Relaxed surfaces of Ba4TiMn3O12 (R-3m)

Miller indices refer to the conventional cell with roughly a = 5.7 Å, c = 27.8 Å. A slab's termination, or an adsorbate's site, needn't be the most stable one. Unless it was free, the lattice is the bulk crystal's, which may come from another functional.

A (01-12) slab with CH3 added as an adsorbate (Ba16CH3Mn12O48Ti4, net moment 1 μB), relaxed in r2SCAN with the first 22 atoms held:
84
Lattice="5.6599 0 0 0 19.5888 0 0 0 25.8189" pbc="T T F"
O 2.827 11.751 6.772
Ba 5.657 12.101 6.862
Ba 2.826 9.265 7.473
O 5.656 9.258 7.489
Ba 5.657 6.374 8.211
O 1.542 13.772 8.216
O 4.111 13.772 8.216
O 1.594 3.908 8.303
O 4.058 3.908 8.303
O 2.826 6.538 8.285
O 2.826 16.345 8.32
Ba 5.656 16.277 8.275
Mn 2.827 12.372 8.471
Mn 2.826 2.511 8.755
O 1.397 11.13 8.974
O 4.257 11.13 8.974
O 1.416 1.331 9.06
O 4.235 1.331 9.061
Mn 2.826 4.894 9.24
Ti 5.656 9.777 9.272
Mn 2.826 14.715 9.255
Ti 5.656 0.092 9.584
O 1.453 8.453 9.696
O 4.219 8.45 9.693
O 1.342 18.272 9.682
O 4.304 18.274 9.683
Mn 2.837 7.232 10.071
Mn 2.824 17.101 10.057
O 4.099 5.827 10.337
O 2.827 13.133 10.307
O 1.569 15.635 10.338
O 4.081 15.636 10.34
O 2.823 3.294 10.375
O 1.567 5.829 10.353
Ba 5.648 3.349 10.498
Ba 5.659 13.09 10.595
Ba 2.819 0.565 11.347
Ba 2.835 10.503 11.305
O 5.648 0.512 11.355
O 0.008 10.245 11.361
Ba 0.02 7.563 11.957
O 2.857 7.65 11.961
Ba 5.649 17.234 12
O 2.819 17.492 11.958
Ba 2.825 14.629 12.705
Ba 2.811 4.835 12.824
O 5.565 4.732 12.92
O 1.232 2.349 12.994
O 4.354 2.306 13.015
O 1.266 12.131 12.964
O 4.412 12.121 12.964
O 5.653 14.619 13.007
Mn 0.019 10.646 13.244
Mn 5.621 0.914 13.27
O 1.502 9.499 13.622
O 4.202 9.502 13.623
O 1.371 19.289 13.613
O 4.269 19.271 13.618
Ti 2.877 8.088 13.736
Mn 0.017 3.284 14.041
Ti 2.807 17.919 14.022
Mn 0.003 13.028 14.05
O 1.493 6.875 14.28
O 4.274 6.894 14.296
O 1.413 16.607 14.337
O 4.211 16.597 14.339
Mn 0.074 5.776 14.686
Mn 5.647 15.358 14.845
O 5.648 1.592 15.043
O 1.215 4.238 15.047
O 0.014 11.406 14.987
Ba 2.838 11.479 15.029
Ba 2.775 1.619 15.059
O 1.281 13.976 15.1
O 4.37 13.964 15.099
O 4.348 4.257 15.186
O 2.812 18.467 15.816
Ba 5.639 18.458 15.843
Ba 2.818 15.634 16.456
O 5.646 15.981 16.546
C 4.281 4.22 16.589
H 3.774 5.122 16.948
H 3.69 3.365 16.962
H 5.279 4.145 17.037

A (01-12) slab with CH3 added as an adsorbate (Ba16CH3Mn12O48Ti4, net moment 1 μB), relaxed in r2SCAN with the first 22 atoms held:
84
Lattice="5.6599 0 0 0 19.5888 0 0 0 25.8189" pbc="T T F"
O 2.827 11.751 6.772
Ba 5.657 12.101 6.862
Ba 2.826 9.265 7.473
O 5.656 9.258 7.489
Ba 5.657 6.374 8.211
O 1.542 13.772 8.216
O 4.111 13.772 8.216
O 1.594 3.908 8.303
O 4.058 3.908 8.303
O 2.826 6.538 8.285
O 2.826 16.345 8.32
Ba 5.656 16.277 8.275
Mn 2.827 12.372 8.471
Mn 2.826 2.511 8.755
O 1.397 11.13 8.974
O 4.257 11.13 8.974
O 1.416 1.331 9.06
O 4.235 1.331 9.061
Mn 2.826 4.894 9.24
Ti 5.656 9.777 9.272
Mn 2.826 14.715 9.255
Ti 5.656 0.092 9.584
O 1.44 8.454 9.709
O 4.208 8.459 9.729
O 1.342 18.267 9.671
O 4.305 18.27 9.676
Mn 2.823 7.227 10.073
Mn 2.824 17.108 10.058
O 1.556 5.838 10.339
O 4.089 5.84 10.34
O 2.827 13.127 10.307
O 1.568 15.628 10.338
O 4.083 15.63 10.339
O 2.823 3.307 10.372
Ba 5.647 3.342 10.509
Ba 5.658 13.125 10.592
O 0 0.494 11.347
Ba 2.837 10.531 11.279
Ba 2.822 0.576 11.365
O 0.018 10.25 11.37
O 2.821 17.494 11.941
Ba 0.001 7.507 11.976
O 2.792 7.598 12.017
Ba 5.653 17.256 12.006
Ba 2.827 14.697 12.707
Ba 2.777 4.801 12.839
O 4.365 2.3 12.947
O 5.605 4.802 12.866
O 1.249 2.34 12.977
O 1.266 12.128 12.961
O 4.416 12.111 12.966
O 5.656 14.62 13.007
Mn 0.047 10.681 13.224
Mn 5.643 0.938 13.266
O 1.507 9.505 13.622
O 4.233 9.462 13.611
O 1.386 19.292 13.628
O 4.27 19.272 13.619
Ti 2.923 8.183 13.736
Mn 5.615 3.32 14.007
Ti 2.82 18.004 14.05
Mn 0 13.051 14.061
O 1.415 16.618 14.345
O 4.225 16.608 14.347
O 4.05 6.859 14.398
O 1.229 7.014 14.658
Mn 5.457 5.616 14.821
Mn 5.655 15.395 14.846
O 5.63 1.604 15.012
O 4.288 4.162 15.008
O 0.019 11.407 14.985
Ba 2.836 11.563 15.045
Ba 2.796 1.83 15.117
O 1.131 4.261 15.06
O 1.287 13.976 15.097
O 4.373 13.965 15.099
O 2.825 18.474 15.842
Ba 5.648 18.501 15.844
C 1.192 7.703 15.892
H 0.425 8.482 15.895
H 2.171 8.171 16.119
Ba 2.824 15.677 16.451
O 5.653 15.998 16.548
H 1.029 7.009 16.728

A (01-12) slab with CH3 added as an adsorbate (Ba16CH3Mn12O48Ti4, net moment 1 μB), relaxed in r2SCAN with the first 22 atoms held:
84
Lattice="5.6599 0 0 0 19.5888 0 0 0 25.8189" pbc="T T F"
O 2.827 11.751 6.772
Ba 5.657 12.101 6.862
Ba 2.826 9.265 7.473
O 5.656 9.258 7.489
Ba 5.657 6.374 8.211
O 1.542 13.772 8.216
O 4.111 13.772 8.216
O 1.594 3.908 8.303
O 4.058 3.908 8.303
O 2.826 6.538 8.285
O 2.826 16.345 8.32
Ba 5.656 16.277 8.275
Mn 2.827 12.372 8.471
Mn 2.826 2.511 8.755
O 1.397 11.13 8.974
O 4.257 11.13 8.974
O 1.416 1.331 9.06
O 4.235 1.331 9.061
Mn 2.826 4.894 9.24
Ti 5.656 9.777 9.272
Mn 2.826 14.715 9.255
Ti 5.656 0.092 9.584
O 1.453 8.454 9.696
O 4.219 8.451 9.693
O 1.342 18.272 9.681
O 4.304 18.274 9.682
Mn 2.837 7.232 10.071
Mn 2.824 17.101 10.056
O 4.099 5.828 10.336
O 2.827 13.134 10.307
O 1.569 15.635 10.339
O 4.08 15.637 10.34
O 2.824 3.295 10.375
O 1.568 5.83 10.352
Ba 5.648 3.351 10.498
Ba 5.659 13.087 10.596
Ba 2.819 0.567 11.349
Ba 2.834 10.502 11.307
O 5.648 0.51 11.354
O 0.008 10.247 11.361
Ba 0.021 7.562 11.962
O 2.857 7.649 11.962
Ba 5.648 17.232 11.999
O 2.818 17.496 11.959
Ba 2.825 14.624 12.705
Ba 2.812 4.834 12.827
O 5.569 4.733 12.914
O 1.235 2.348 12.992
O 4.357 2.308 13.011
O 1.266 12.134 12.965
O 4.411 12.124 12.965
O 5.653 14.622 13.008
Mn 0.018 10.647 13.243
Mn 5.62 0.915 13.269
O 1.501 9.501 13.621
O 4.2 9.504 13.623
O 1.371 19.293 13.615
O 4.267 19.275 13.618
Ti 2.877 8.086 13.737
Mn 0.02 3.288 14.031
Ti 2.806 17.922 14.022
Mn 0.002 13.03 14.051
O 1.493 6.879 14.287
O 4.273 6.897 14.296
O 1.413 16.611 14.338
O 4.211 16.601 14.34
Mn 0.074 5.779 14.698
Mn 5.646 15.36 14.845
O 5.645 1.598 15.042
O 1.221 4.242 15.044
O 0.013 11.408 14.987
Ba 2.838 11.475 15.028
Ba 2.773 1.625 15.068
O 1.281 13.979 15.1
O 4.37 13.967 15.1
O 4.35 4.256 15.169
O 2.813 18.475 15.816
Ba 5.636 18.46 15.841
Ba 2.817 15.634 16.457
O 5.646 15.985 16.546
C 4.249 4.073 16.564
H 4.619 3.082 16.866
H 3.2 4.2 16.859
H 4.848 4.802 17.12

A (01-12) slab with CH3 added as an adsorbate (Ba16CH3Mn12O48Ti4, net moment 1 μB), relaxed in r2SCAN with the first 22 atoms held:
84
Lattice="5.6599 0 0 0 19.5888 0 0 0 25.8189" pbc="T T F"
O 2.827 11.751 6.772
Ba 5.657 12.101 6.862
Ba 2.826 9.265 7.473
O 5.656 9.258 7.489
Ba 5.657 6.374 8.211
O 1.542 13.772 8.216
O 4.111 13.772 8.216
O 1.594 3.908 8.303
O 4.058 3.908 8.303
O 2.826 6.538 8.285
O 2.826 16.345 8.32
Ba 5.656 16.277 8.275
Mn 2.827 12.372 8.471
Mn 2.826 2.511 8.755
O 1.397 11.13 8.974
O 4.257 11.13 8.974
O 1.416 1.331 9.06
O 4.235 1.331 9.061
Mn 2.826 4.894 9.24
Ti 5.656 9.777 9.272
Mn 2.826 14.715 9.255
Ti 5.656 0.092 9.584
O 1.442 8.454 9.71
O 4.21 8.458 9.729
O 1.342 18.267 9.671
O 4.305 18.27 9.676
Mn 2.825 7.227 10.072
Mn 2.824 17.108 10.058
O 1.557 5.839 10.34
O 4.09 5.84 10.34
O 2.827 13.127 10.307
O 1.568 15.628 10.338
O 4.083 15.63 10.339
O 2.823 3.306 10.371
Ba 5.647 3.341 10.508
Ba 5.658 13.123 10.593
O 0 0.493 11.347
Ba 2.836 10.53 11.281
Ba 2.822 0.574 11.364
O 0.018 10.249 11.371
O 2.82 17.494 11.942
Ba 0.005 7.507 11.975
O 2.802 7.603 12.016
Ba 5.653 17.255 12.006
Ba 2.828 14.696 12.707
Ba 2.772 4.802 12.84
O 4.362 2.297 12.947
O 5.601 4.801 12.865
O 1.247 2.339 12.978
O 1.269 12.129 12.962
O 4.419 12.114 12.965
O 5.657 14.621 13.008
Mn 0.048 10.681 13.226
Mn 5.642 0.936 13.265
O 1.51 9.504 13.625
O 4.231 9.467 13.611
O 1.385 19.291 13.628
O 4.269 19.27 13.618
Ti 2.928 8.184 13.735
Mn 5.61 3.315 14.008
Ti 2.82 18.002 14.049
Mn 0.001 13.052 14.062
O 1.415 16.618 14.346
O 4.225 16.608 14.347
O 4.058 6.862 14.402
O 1.234 7.004 14.641
Mn 5.451 5.611 14.815
Mn 5.655 15.395 14.846
O 5.627 1.602 15.012
O 4.28 4.157 15.007
O 0.021 11.408 14.986
Ba 2.838 11.569 15.044
Ba 2.793 1.826 15.118
O 1.124 4.257 15.063
O 1.288 13.977 15.099
O 4.373 13.966 15.099
O 2.824 18.474 15.841
Ba 5.647 18.501 15.845
C 1.26 7.675 15.882
H 0.503 8.465 15.926
H 2.252 8.141 16.067
Ba 2.824 15.677 16.452
O 5.653 15.998 16.548
H 1.136 6.973 16.718
